Relaxed structures from a DFT study of these cases:
- a 2-atom Al cluster on bare θ-TaN(0001), ending in Ta
- a single Al adatom on bare θ-TaN(0001), ending in Ta
- a 3-atom Al cluster on bare θ-TaN(0001), ending in Ta
- a 4-atom Al cluster on bare θ-TaN(0001), ending in Ta
- a 5-atom Al cluster on bare θ-TaN(0001), ending in Ta
- a 6-atom Al cluster on bare θ-TaN(0001), ending in Ta

They can include metastable forms and reference structures, such as a clean host or a free molecule. Learned potentials proposed many of the starting structures, and made any amorphous part.

A slab (Al3N36Ta48, net moment 5.5 μB), relaxed in r2SCAN+rVV10 with the first 36 atoms held:
87
Lattice="10.1499 0 0 -5.0749 8.79 0 0 0 27.1" pbc="T T F"
Ta 0 0 2
Ta 5.075 0 2
Ta 2.537 1.465 2
Ta 7.612 1.465 2
Ta 0 2.93 2
Ta 5.075 2.93 2
Ta -2.538 4.395 2
Ta 2.537 4.395 2
Ta 0 5.86 2
Ta 5.075 5.86 2
Ta -2.538 7.325 2
Ta 2.537 7.325 2
N 3.383 0 3.44
N 8.458 0 3.44
N 0.846 1.465 3.44
N 5.921 1.465 3.44
N -1.692 2.93 3.44
N 3.383 2.93 3.44
N 0.846 4.395 3.44
N 5.921 4.395 3.44
N -1.692 5.86 3.44
N 3.383 5.86 3.44
N -4.229 7.325 3.44
N 0.846 7.325 3.44
Ta 0 0 4.88
Ta 5.075 0 4.88
Ta 2.537 1.465 4.88
Ta 7.612 1.465 4.88
Ta 0 2.93 4.88
Ta 5.075 2.93 4.88
Ta -2.538 4.395 4.88
Ta 2.537 4.395 4.88
Ta 0 5.86 4.88
Ta 5.075 5.86 4.88
Ta -2.538 7.325 4.88
Ta 2.537 7.325 4.88
N 3.383 0 6.323
N 8.458 0 6.321
N 0.846 1.465 6.323
N 5.92 1.464 6.322
N -1.692 2.93 6.322
N 3.383 2.93 6.321
N 0.845 4.395 6.322
N 5.92 4.395 6.323
N -1.692 5.86 6.321
N 3.384 5.86 6.323
N -4.229 7.325 6.324
N 0.846 7.326 6.322
Ta 5.073 0 7.772
Ta 10.146 0 7.77
Ta 2.539 1.468 7.77
Ta 7.612 1.466 7.766
Ta 0.001 2.928 7.772
Ta 5.076 2.93 7.766
Ta 2.537 4.396 7.766
Ta 7.612 4.394 7.766
Ta 0.001 5.86 7.766
Ta 5.076 5.862 7.772
Ta -2.536 7.322 7.77
Ta 2.537 7.324 7.766
N 3.384 0 9.181
N 8.441 0 9.169
N 0.845 1.465 9.181
N 5.928 1.472 9.182
N 3.391 2.944 9.169
N 8.448 2.934 9.182
N 0.848 4.406 9.182
N 5.923 4.384 9.183
N -1.683 5.846 9.169
N 3.373 5.856 9.183
N 0.854 7.318 9.182
N 5.92 7.324 9.181
Ta 10.113 0 10.645
Ta 2.555 1.496 10.644
Ta 7.617 1.476 10.65
Ta 5.081 2.92 10.65
Ta 2.525 4.395 10.65
Ta 7.6 4.395 10.65
Ta 0.007 5.87 10.65
Ta -2.519 7.294 10.645
Ta 2.543 7.315 10.65
Ta 5.097 0 10.652
Ta -0.011 2.949 10.652
Ta 5.064 5.841 10.652
Al 3.232 0 12.83
Al 0.921 1.335 12.83
Al -4.154 7.457 12.83

A slab (Al3N36Ta48), relaxed in RPBE with the first 36 atoms held:
87
Lattice="10.1499 0 0 -5.0749 8.79 0 0 0 27.1" pbc="T T F"
Ta 0 0 2
Ta 5.075 0 2
Ta 2.537 1.465 2
Ta 7.612 1.465 2
Ta 0 2.93 2
Ta 5.075 2.93 2
Ta -2.538 4.395 2
Ta 2.537 4.395 2
Ta 0 5.86 2
Ta 5.075 5.86 2
Ta -2.538 7.325 2
Ta 2.537 7.325 2
N 3.383 0 3.44
N 8.458 0 3.44
N 0.846 1.465 3.44
N 5.921 1.465 3.44
N -1.692 2.93 3.44
N 3.383 2.93 3.44
N 0.846 4.395 3.44
N 5.921 4.395 3.44
N -1.692 5.86 3.44
N 3.383 5.86 3.44
N -4.229 7.325 3.44
N 0.846 7.325 3.44
Ta 0 0 4.88
Ta 5.075 0 4.88
Ta 2.537 1.465 4.88
Ta 7.612 1.465 4.88
Ta 0 2.93 4.88
Ta 5.075 2.93 4.88
Ta -2.538 4.395 4.88
Ta 2.537 4.395 4.88
Ta 0 5.86 4.88
Ta 5.075 5.86 4.88
Ta -2.538 7.325 4.88
Ta 2.537 7.325 4.88
N 3.384 0 6.345
N 8.458 0 6.343
N 0.845 1.466 6.345
N 5.921 1.464 6.345
N -1.691 2.93 6.345
N 3.383 2.93 6.343
N 0.845 4.395 6.345
N 5.92 4.395 6.345
N -1.692 5.86 6.343
N 3.384 5.86 6.345
N 0.846 7.326 6.345
N 5.92 7.324 6.345
Ta 5.073 0 7.817
Ta 10.147 0 7.813
Ta 2.539 1.468 7.813
Ta 7.612 1.466 7.81
Ta 0 2.929 7.817
Ta 5.075 2.93 7.81
Ta 2.537 4.395 7.81
Ta 7.611 4.395 7.81
Ta 0 5.861 7.81
Ta 5.075 5.861 7.817
Ta -2.536 7.322 7.813
Ta 2.538 7.324 7.81
N 3.384 0 9.244
N 8.444 0 9.239
N 0.845 1.466 9.244
N 3.39 2.942 9.239
N -1.684 5.848 9.239
N 5.92 7.324 9.245
N 5.929 1.473 9.25
N 8.447 2.934 9.25
N 0.848 4.407 9.25
N 5.923 4.383 9.251
N 3.372 5.856 9.251
N 0.854 7.317 9.25
Ta 5.094 0 10.741
Ta 10.123 0 10.73
Ta 2.55 1.487 10.729
Ta 7.616 1.477 10.734
Ta -0.01 2.947 10.741
Ta 5.082 2.921 10.735
Ta 2.526 4.397 10.735
Ta 7.601 4.392 10.735
Ta 5.065 5.843 10.742
Ta 0.008 5.869 10.735
Ta -2.525 7.302 10.73
Ta 2.541 7.314 10.735
Al 3.253 0.001 12.966
Al 0.911 1.352 12.965
Al -4.163 7.44 12.966

A slab (Al3N36Ta48, net moment 6.1 μB), relaxed in r2SCAN+rVV10 with the first 36 atoms held:
87
Lattice="10.1499 0 0 -5.0749 8.79 0 0 0 27.1" pbc="T T F"
Ta 0 0 2
Ta 5.075 0 2
Ta 2.537 1.465 2
Ta 7.612 1.465 2
Ta 0 2.93 2
Ta 5.075 2.93 2
Ta -2.538 4.395 2
Ta 2.537 4.395 2
Ta 0 5.86 2
Ta 5.075 5.86 2
Ta -2.538 7.325 2
Ta 2.537 7.325 2
N 3.383 0 3.44
N 8.458 0 3.44
N 0.846 1.465 3.44
N 5.921 1.465 3.44
N -1.692 2.93 3.44
N 3.383 2.93 3.44
N 0.846 4.395 3.44
N 5.921 4.395 3.44
N -1.692 5.86 3.44
N 3.383 5.86 3.44
N -4.229 7.325 3.44
N 0.846 7.325 3.44
Ta 0 0 4.88
Ta 5.075 0 4.88
Ta 2.537 1.465 4.88
Ta 7.612 1.465 4.88
Ta 0 2.93 4.88
Ta 5.075 2.93 4.88
Ta -2.538 4.395 4.88
Ta 2.537 4.395 4.88
Ta 0 5.86 4.88
Ta 5.075 5.86 4.88
Ta -2.538 7.325 4.88
Ta 2.537 7.325 4.88
N 3.383 -0.001 6.325
N 0.846 1.464 6.326
N 5.918 1.463 6.319
N -1.689 2.931 6.319
N 3.38 2.929 6.323
N 0.846 4.394 6.325
N 5.921 4.394 6.317
N -1.69 5.862 6.323
N 3.379 5.861 6.323
N -4.229 7.329 6.323
N 0.846 7.324 6.326
N 3.385 8.787 6.324
Ta 0 0.001 7.778
Ta 2.535 1.463 7.773
Ta 7.612 1.465 7.757
Ta 0.003 2.931 7.771
Ta 5.07 2.927 7.759
Ta -2.533 4.397 7.759
Ta 2.536 4.395 7.772
Ta 0.003 5.861 7.773
Ta 5.074 5.861 7.755
Ta -2.537 7.327 7.772
Ta 2.537 7.325 7.778
Ta -0.002 8.788 7.772
N 8.455 0.006 9.193
N 0.847 1.469 9.192
N 5.894 1.466 9.162
N 3.378 2.926 9.185
N -1.679 2.954 9.162
N 0.849 4.389 9.197
N 5.934 4.372 9.151
N -1.686 5.863 9.185
N 3.378 5.856 9.186
N -4.224 7.329 9.186
N 0.841 7.325 9.192
N -1.689 8.784 9.197
Ta 7.588 1.508 10.577
Ta 5.079 2.941 10.648
Ta 7.6 4.398 10.648
Ta 5.098 5.819 10.57
Ta -0.007 0.015 10.685
Ta 5.093 -0.001 10.671
Ta 2.543 1.467 10.657
Ta -0.008 2.914 10.67
Ta 2.534 4.381 10.661
Ta -0.005 5.856 10.657
Ta -2.525 7.322 10.661
Ta 2.527 7.336 10.684
Al 8.178 0.445 12.867
Al 4.479 6.878 12.854
Al 3.794 8.041 15.063

A slab (Al3N36Ta48), relaxed in RPBE with the first 36 atoms held:
87
Lattice="10.1499 0 0 -5.0749 8.79 0 0 0 27.1" pbc="T T F"
Ta 0 0 2
Ta 5.075 0 2
Ta 2.537 1.465 2
Ta 7.612 1.465 2
Ta 0 2.93 2
Ta 5.075 2.93 2
Ta -2.538 4.395 2
Ta 2.537 4.395 2
Ta 0 5.86 2
Ta 5.075 5.86 2
Ta -2.538 7.325 2
Ta 2.537 7.325 2
N 3.383 0 3.44
N 8.458 0 3.44
N 0.846 1.465 3.44
N 5.921 1.465 3.44
N -1.692 2.93 3.44
N 3.383 2.93 3.44
N 0.846 4.395 3.44
N 5.921 4.395 3.44
N -1.692 5.86 3.44
N 3.383 5.86 3.44
N -4.229 7.325 3.44
N 0.846 7.325 3.44
Ta 0 0 4.88
Ta 5.075 0 4.88
Ta 2.537 1.465 4.88
Ta 7.612 1.465 4.88
Ta 0 2.93 4.88
Ta 5.075 2.93 4.88
Ta -2.538 4.395 4.88
Ta 2.537 4.395 4.88
Ta 0 5.86 4.88
Ta 5.075 5.86 4.88
Ta -2.538 7.325 4.88
Ta 2.537 7.325 4.88
N 3.384 -0.001 6.347
N 0.846 1.464 6.348
N 5.919 1.464 6.343
N -1.69 2.931 6.343
N 3.381 2.929 6.346
N 0.846 4.394 6.347
N 5.921 4.394 6.34
N -1.69 5.862 6.346
N 3.379 5.861 6.345
N -4.229 7.329 6.345
N 0.847 7.324 6.348
N 3.384 8.788 6.347
Ta 0 0.001 7.822
Ta 2.535 1.463 7.817
Ta 7.612 1.465 7.803
Ta 0.002 2.93 7.815
Ta 5.071 2.927 7.803
Ta -2.534 4.397 7.803
Ta 2.536 4.396 7.815
Ta 0.003 5.861 7.817
Ta 5.074 5.861 7.799
Ta -2.537 7.327 7.815
Ta 2.536 7.325 7.822
Ta -0.001 8.788 7.815
N 5.896 1.467 9.231
N -1.681 2.952 9.231
N 5.932 4.375 9.219
N 8.455 0.005 9.261
N 0.848 1.468 9.259
N 3.379 2.927 9.251
N 0.848 4.389 9.263
N -1.687 5.862 9.252
N 3.377 5.856 9.251
N -4.223 7.328 9.251
N 0.841 7.325 9.259
N -1.688 8.785 9.263
Ta 2.546 1.467 10.742
Ta 7.591 1.502 10.676
Ta 5.077 2.941 10.731
Ta 2.535 4.382 10.745
Ta 7.6 4.399 10.731
Ta 5.093 5.828 10.659
Ta -0.007 5.854 10.742
Ta -2.526 7.321 10.745
Ta -0.005 0.013 10.771
Ta 5.09 0.001 10.754
Ta -0.008 2.918 10.753
Ta 2.528 7.335 10.771
Al 8.194 0.425 13.01
Al 4.497 6.854 13.002
Al 3.816 8.03 15.281

A slab (Al4N36Ta48), relaxed in PBEsol with the first 36 atoms held:
88
Lattice="10.1499 0 0 -5.0749 8.79 0 0 0 27.1" pbc="T T F"
Ta 0 0 2
Ta 5.075 0 2
Ta 2.537 1.465 2
Ta 7.612 1.465 2
Ta 0 2.93 2
Ta 5.075 2.93 2
Ta -2.538 4.395 2
Ta 2.537 4.395 2
Ta 0 5.86 2
Ta 5.075 5.86 2
Ta -2.538 7.325 2
Ta 2.537 7.325 2
N 3.383 0 3.44
N 8.458 0 3.44
N 0.846 1.465 3.44
N 5.921 1.465 3.44
N -1.692 2.93 3.44
N 3.383 2.93 3.44
N 0.846 4.395 3.44
N 5.921 4.395 3.44
N -1.692 5.86 3.44
N 3.383 5.86 3.44
N -4.229 7.325 3.44
N 0.846 7.325 3.44
Ta 0 0 4.88
Ta 5.075 0 4.88
Ta 2.537 1.465 4.88
Ta 7.612 1.465 4.88
Ta 0 2.93 4.88
Ta 5.075 2.93 4.88
Ta -2.538 4.395 4.88
Ta 2.537 4.395 4.88
Ta 0 5.86 4.88
Ta 5.075 5.86 4.88
Ta -2.538 7.325 4.88
Ta 2.537 7.325 4.88
N 3.384 0 6.317
N 8.458 0 6.319
N 0.845 1.464 6.317
N 5.92 1.467 6.32
N 3.386 2.929 6.317
N 8.456 2.93 6.315
N 0.843 4.396 6.314
N 5.92 4.392 6.317
N -1.692 5.861 6.318
N 3.383 5.861 6.314
N -4.228 7.327 6.316
N 0.847 7.326 6.319
Ta 2.534 4.395 7.748
Ta 5.075 5.861 7.75
Ta 5.077 0.002 7.759
Ta 10.149 0 7.761
Ta 2.536 1.466 7.755
Ta 7.612 1.463 7.759
Ta -0.003 2.928 7.751
Ta 5.076 2.929 7.766
Ta -2.536 4.393 7.755
Ta -0.001 5.864 7.758
Ta -2.532 7.331 7.76
Ta 2.539 7.324 7.76
N 0.822 4.388 9.148
N 3.393 0.018 9.165
N 8.453 0.001 9.18
N 0.841 1.469 9.172
N 5.922 1.458 9.179
N 3.373 2.919 9.166
N 8.463 2.912 9.155
N 5.921 4.384 9.16
N -1.687 5.875 9.166
N 3.374 5.857 9.164
N -4.217 7.338 9.155
N 0.858 7.339 9.174
Ta 0.009 -0.001 10.634
Ta 7.6 1.446 10.627
Ta 2.523 1.476 10.621
Ta -0.013 2.934 10.617
Ta -2.511 4.374 10.599
Ta 2.497 4.373 10.569
Ta 0.017 5.865 10.627
Ta 5.092 5.863 10.565
Ta 2.547 7.334 10.64
Ta -2.513 7.369 10.642
Ta 0.015 8.788 10.627
Ta 5.046 2.908 10.677
Al 3.985 4.718 12.739
Al -1.772 5.772 12.782
Al 6.012 6.859 12.837
Al 6.39 3.947 12.921

A slab (Al4N36Ta48), relaxed in PBEsol with the first 36 atoms held:
88
Lattice="10.1499 0 0 -5.0749 8.79 0 0 0 27.1" pbc="T T F"
Ta 0 0 2
Ta 5.075 0 2
Ta 2.537 1.465 2
Ta 7.612 1.465 2
Ta 0 2.93 2
Ta 5.075 2.93 2
Ta -2.538 4.395 2
Ta 2.537 4.395 2
Ta 0 5.86 2
Ta 5.075 5.86 2
Ta -2.538 7.325 2
Ta 2.537 7.325 2
N 3.383 0 3.44
N 8.458 0 3.44
N 0.846 1.465 3.44
N 5.921 1.465 3.44
N -1.692 2.93 3.44
N 3.383 2.93 3.44
N 0.846 4.395 3.44
N 5.921 4.395 3.44
N -1.692 5.86 3.44
N 3.383 5.86 3.44
N -4.229 7.325 3.44
N 0.846 7.325 3.44
Ta 0 0 4.88
Ta 5.075 0 4.88
Ta 2.537 1.465 4.88
Ta 7.612 1.465 4.88
Ta 0 2.93 4.88
Ta 5.075 2.93 4.88
Ta -2.538 4.395 4.88
Ta 2.537 4.395 4.88
Ta 0 5.86 4.88
Ta 5.075 5.86 4.88
Ta -2.538 7.325 4.88
Ta 2.537 7.325 4.88
N 3.386 0 6.32
N 8.456 0 6.315
N 0.848 1.468 6.315
N 5.921 1.464 6.32
N 3.383 2.929 6.317
N 8.457 2.93 6.318
N 0.844 4.395 6.316
N 5.919 4.395 6.317
N -1.692 5.861 6.317
N 3.382 5.86 6.317
N -4.227 7.322 6.315
N 0.846 7.326 6.319
Ta 0 0 7.744
Ta 5.077 0 7.767
Ta 2.544 1.469 7.759
Ta 7.611 1.463 7.761
Ta -0.002 2.932 7.757
Ta 5.074 2.93 7.756
Ta 2.535 4.396 7.753
Ta 7.609 4.394 7.754
Ta -0.001 5.86 7.755
Ta 5.073 5.858 7.757
Ta -2.531 7.321 7.759
Ta 2.535 7.327 7.76
N 0.855 1.481 9.142
N -4.221 7.309 9.142
N 3.395 0.001 9.173
N 8.457 0 9.172
N 5.921 1.474 9.172
N 3.389 2.946 9.161
N 8.447 2.937 9.162
N 0.84 4.405 9.167
N 5.915 4.386 9.168
N -1.686 5.844 9.161
N 3.372 5.852 9.161
N 0.844 7.316 9.171
Ta 0.056 0 10.537
Ta 2.555 1.496 10.632
Ta 7.612 1.487 10.632
Ta -0.021 2.945 10.625
Ta 5.074 2.929 10.619
Ta 2.509 4.416 10.616
Ta 7.584 4.374 10.618
Ta 5.051 5.846 10.627
Ta -0.003 5.86 10.619
Ta -2.521 7.295 10.631
Ta 2.534 7.301 10.629
Ta 5.095 0 10.654
Al 0.917 1.38 12.834
Al -4.151 7.389 12.838
Al -1.853 8.788 12.82
Al 3.614 8.759 12.776

A slab (Al4N36Ta48), relaxed in PBEsol with the first 36 atoms held:
88
Lattice="10.1499 0 0 -5.0749 8.79 0 0 0 27.1" pbc="T T F"
Ta 0 0 2
Ta 5.075 0 2
Ta 2.537 1.465 2
Ta 7.612 1.465 2
Ta 0 2.93 2
Ta 5.075 2.93 2
Ta -2.538 4.395 2
Ta 2.537 4.395 2
Ta 0 5.86 2
Ta 5.075 5.86 2
Ta -2.538 7.325 2
Ta 2.537 7.325 2
N 3.383 0 3.44
N 8.458 0 3.44
N 0.846 1.465 3.44
N 5.921 1.465 3.44
N -1.692 2.93 3.44
N 3.383 2.93 3.44
N 0.846 4.395 3.44
N 5.921 4.395 3.44
N -1.692 5.86 3.44
N 3.383 5.86 3.44
N -4.229 7.325 3.44
N 0.846 7.325 3.44
Ta 0 0 4.88
Ta 5.075 0 4.88
Ta 2.537 1.465 4.88
Ta 7.612 1.465 4.88
Ta 0 2.93 4.88
Ta 5.075 2.93 4.88
Ta -2.538 4.395 4.88
Ta 2.537 4.395 4.88
Ta 0 5.86 4.88
Ta 5.075 5.86 4.88
Ta -2.538 7.325 4.88
Ta 2.537 7.325 4.88
N 8.457 0.003 6.313
N 0.844 1.463 6.313
N 5.918 1.47 6.318
N -1.689 2.929 6.313
N 3.385 2.934 6.323
N 0.851 4.395 6.318
N 5.917 4.395 6.322
N -1.689 5.861 6.312
N 3.385 5.857 6.322
N 0.844 7.327 6.312
N 5.918 7.321 6.318
N -1.692 8.787 6.312
Ta 2.537 1.464 7.743
Ta -2.536 4.395 7.742
Ta 2.536 7.327 7.742
Ta 5.074 0.005 7.754
Ta 7.608 1.468 7.753
Ta 0.004 2.932 7.754
Ta 5.074 2.932 7.779
Ta 2.539 4.395 7.779
Ta 0.004 5.858 7.753
Ta 5.074 5.859 7.778
Ta -2.541 7.322 7.754
Ta 5.074 8.785 7.754
N 8.468 0.033 9.143
N 0.813 1.457 9.143
N -1.669 2.905 9.143
N -1.668 5.885 9.143
N 0.813 7.333 9.143
N -1.682 8.758 9.143
N 5.917 1.471 9.186
N 3.385 2.934 9.189
N 0.853 4.395 9.186
N 5.917 4.395 9.188
N 3.385 5.857 9.188
N 5.917 7.319 9.186
Ta 2.493 1.388 10.534
Ta -2.45 4.394 10.533
Ta 2.493 7.4 10.533
Ta 5.02 0.017 10.633
Ta 7.627 1.52 10.633
Ta 0.042 2.891 10.634
Ta 0.04 5.9 10.633
Ta -2.524 7.269 10.634
Ta 5.019 8.774 10.634
Ta 5.062 2.953 10.698
Ta 2.563 4.397 10.698
Ta 5.063 5.838 10.695
Al 3.024 2.323 12.806
Al 6.628 4.411 12.807
Al 3.053 6.486 12.807
Al 4.23 4.396 13.326

A slab (Al4N36Ta48), relaxed in PBEsol with the first 36 atoms held:
88
Lattice="10.1499 0 0 -5.0749 8.79 0 0 0 27.1" pbc="T T F"
Ta 0 0 2
Ta 5.075 0 2
Ta 2.537 1.465 2
Ta 7.612 1.465 2
Ta 0 2.93 2
Ta 5.075 2.93 2
Ta -2.538 4.395 2
Ta 2.537 4.395 2
Ta 0 5.86 2
Ta 5.075 5.86 2
Ta -2.538 7.325 2
Ta 2.537 7.325 2
N 3.383 0 3.44
N 8.458 0 3.44
N 0.846 1.465 3.44
N 5.921 1.465 3.44
N -1.692 2.93 3.44
N 3.383 2.93 3.44
N 0.846 4.395 3.44
N 5.921 4.395 3.44
N -1.692 5.86 3.44
N 3.383 5.86 3.44
N -4.229 7.325 3.44
N 0.846 7.325 3.44
Ta 0 0 4.88
Ta 5.075 0 4.88
Ta 2.537 1.465 4.88
Ta 7.612 1.465 4.88
Ta 0 2.93 4.88
Ta 5.075 2.93 4.88
Ta -2.538 4.395 4.88
Ta 2.537 4.395 4.88
Ta 0 5.86 4.88
Ta 5.075 5.86 4.88
Ta -2.538 7.325 4.88
Ta 2.537 7.325 4.88
N 3.386 0.005 6.315
N 0.846 1.465 6.319
N 5.918 1.469 6.319
N -1.694 2.934 6.319
N 3.388 2.929 6.319
N 0.84 4.395 6.315
N 5.921 4.395 6.328
N -1.694 5.856 6.319
N 3.388 5.861 6.319
N 0.846 7.325 6.319
N 5.918 7.321 6.319
N 3.386 8.785 6.315
Ta 7.615 1.461 7.739
Ta 2.532 4.395 7.739
Ta -2.535 7.329 7.739
Ta 5.081 0.003 7.756
Ta 2.537 1.472 7.756
Ta -0.006 2.926 7.756
Ta 5.077 2.933 7.775
Ta 7.608 4.395 7.775
Ta -0.006 5.864 7.756
Ta 5.077 5.857 7.775
Ta 2.537 7.318 7.756
Ta -5.069 8.787 7.756
N 3.412 0.051 9.146
N 0.787 4.395 9.146
N 3.412 8.739 9.146
N 0.846 1.465 9.185
N 5.921 1.463 9.169
N -1.691 2.929 9.169
N 3.381 2.93 9.169
N 5.921 4.395 9.213
N -1.691 5.862 9.169
N 3.381 5.86 9.169
N -4.229 7.327 9.169
N 0.846 7.325 9.185
Ta 7.661 1.38 10.524
Ta 2.439 4.395 10.524
Ta -2.489 7.41 10.524
Ta 5.102 0.036 10.641
Ta 2.555 1.506 10.641
Ta -0.045 2.925 10.641
Ta -0.045 5.865 10.641
Ta 2.555 7.284 10.641
Ta -5.048 8.754 10.641
Ta 5.071 2.925 10.692
Ta -2.532 4.395 10.692
Ta 5.072 5.865 10.692
Al 7.131 2.288 12.8
Al 3.49 4.397 12.801
Al -3.01 6.499 12.801
Al 5.92 4.396 13.231

A slab (Al4N36Ta48), relaxed in PBEsol with the first 36 atoms held:
88
Lattice="10.1499 0 0 -5.0749 8.79 0 0 0 27.1" pbc="T T F"
Ta 0 0 2
Ta 5.075 0 2
Ta 2.537 1.465 2
Ta 7.612 1.465 2
Ta 0 2.93 2
Ta 5.075 2.93 2
Ta -2.538 4.395 2
Ta 2.537 4.395 2
Ta 0 5.86 2
Ta 5.075 5.86 2
Ta -2.538 7.325 2
Ta 2.537 7.325 2
N 3.383 0 3.44
N 8.458 0 3.44
N 0.846 1.465 3.44
N 5.921 1.465 3.44
N -1.692 2.93 3.44
N 3.383 2.93 3.44
N 0.846 4.395 3.44
N 5.921 4.395 3.44
N -1.692 5.86 3.44
N 3.383 5.86 3.44
N -4.229 7.325 3.44
N 0.846 7.325 3.44
Ta 0 0 4.88
Ta 5.075 0 4.88
Ta 2.537 1.465 4.88
Ta 7.612 1.465 4.88
Ta 0 2.93 4.88
Ta 5.075 2.93 4.88
Ta -2.538 4.395 4.88
Ta 2.537 4.395 4.88
Ta 0 5.86 4.88
Ta 5.075 5.86 4.88
Ta -2.538 7.325 4.88
Ta 2.537 7.325 4.88
N 3.385 -0.001 6.317
N 8.457 0.001 6.32
N 0.847 1.465 6.316
N 5.922 1.465 6.32
N 3.385 2.931 6.317
N 8.457 2.929 6.32
N 0.845 4.393 6.317
N 5.92 4.396 6.316
N -1.693 5.859 6.317
N 3.382 5.861 6.317
N -4.23 7.327 6.317
N 0.845 7.324 6.316
Ta 0.001 0.001 7.759
Ta 2.543 1.465 7.754
Ta 7.612 1.465 7.762
Ta 0.001 2.929 7.759
Ta 5.075 2.932 7.759
Ta 2.537 4.395 7.754
Ta 7.611 4.396 7.759
Ta -0.003 5.855 7.754
Ta 5.072 5.865 7.754
Ta -2.538 7.325 7.754
Ta 2.536 7.324 7.759
Ta 0 8.788 7.759
N 0.872 1.465 9.155
N 5.912 1.465 9.172
N -1.687 2.938 9.172
N 3.381 2.933 9.163
N 0.849 4.396 9.163
N 5.907 4.418 9.155
N -1.693 5.863 9.163
N 3.382 5.857 9.163
N -4.226 7.325 9.163
N 0.833 7.303 9.155
N -1.694 8.787 9.163
N 3.388 8.783 9.172
Ta 0.031 0.015 10.616
Ta 2.567 1.465 10.625
Ta 7.612 1.465 10.629
Ta 0.03 2.916 10.616
Ta 5.072 2.964 10.616
Ta 2.537 4.395 10.619
Ta 7.584 4.414 10.617
Ta -0.015 5.835 10.625
Ta 5.06 5.886 10.625
Ta -2.538 7.325 10.619
Ta 2.509 7.306 10.616
Ta -0.003 8.756 10.617
Al 8.458 0.005 12.846
Al 5.925 1.47 12.846
Al 8.458 2.926 12.847
Al 7.612 1.465 14.774

A slab (Al4N36Ta48), relaxed in PBEsol with the first 36 atoms held:
88
Lattice="10.1499 0 0 -5.0749 8.79 0 0 0 27.1" pbc="T T F"
Ta 0 0 2
Ta 5.075 0 2
Ta 2.537 1.465 2
Ta 7.612 1.465 2
Ta 0 2.93 2
Ta 5.075 2.93 2
Ta -2.538 4.395 2
Ta 2.537 4.395 2
Ta 0 5.86 2
Ta 5.075 5.86 2
Ta -2.538 7.325 2
Ta 2.537 7.325 2
N 3.383 0 3.44
N 8.458 0 3.44
N 0.846 1.465 3.44
N 5.921 1.465 3.44
N -1.692 2.93 3.44
N 3.383 2.93 3.44
N 0.846 4.395 3.44
N 5.921 4.395 3.44
N -1.692 5.86 3.44
N 3.383 5.86 3.44
N -4.229 7.325 3.44
N 0.846 7.325 3.44
Ta 0 0 4.88
Ta 5.075 0 4.88
Ta 2.537 1.465 4.88
Ta 7.612 1.465 4.88
Ta 0 2.93 4.88
Ta 5.075 2.93 4.88
Ta -2.538 4.395 4.88
Ta 2.537 4.395 4.88
Ta 0 5.86 4.88
Ta 5.075 5.86 4.88
Ta -2.538 7.325 4.88
Ta 2.537 7.325 4.88
N 0.847 1.464 6.313
N 5.918 1.465 6.32
N 3.386 2.929 6.317
N 8.456 2.929 6.313
N 0.846 4.397 6.313
N 5.918 4.395 6.319
N -1.692 5.863 6.317
N 3.384 5.863 6.319
N -4.228 7.323 6.319
N 0.847 7.327 6.32
N -1.691 8.788 6.32
N 3.38 8.789 6.317
Ta 0 0 7.75
Ta 0 2.93 7.744
Ta -2.538 4.395 7.75
Ta 2.537 4.395 7.75
Ta 5.075 0 7.765
Ta 2.541 1.463 7.755
Ta 7.609 1.462 7.755
Ta 5.075 2.929 7.766
Ta -0.001 5.864 7.755
Ta 5.075 5.86 7.759
Ta -2.537 7.327 7.766
Ta 2.536 7.325 7.766
N 0.856 1.485 9.145
N -1.68 2.911 9.145
N 0.823 4.395 9.145
N 8.437 0.006 9.169
N 5.919 1.465 9.182
N 3.389 2.909 9.168
N 5.921 4.385 9.172
N -1.676 5.875 9.168
N 3.374 5.865 9.172
N -4.221 7.33 9.172
N 0.846 7.326 9.182
N -1.691 8.789 9.182
Ta 0.005 0.037 10.567
Ta 5.075 0 10.633
Ta 2.531 1.45 10.628
Ta 7.602 1.478 10.628
Ta 0 2.93 10.611
Ta -2.508 4.371 10.566
Ta 2.502 4.381 10.567
Ta 0.016 5.862 10.628
Ta 5.075 5.86 10.633
Ta 5.072 2.938 10.662
Ta -2.543 7.319 10.662
Ta 2.545 7.323 10.662
Al 3.767 4.805 12.844
Al 6.644 5.254 12.843
Al 4.813 7.52 12.843
Al 5.077 5.859 14.744
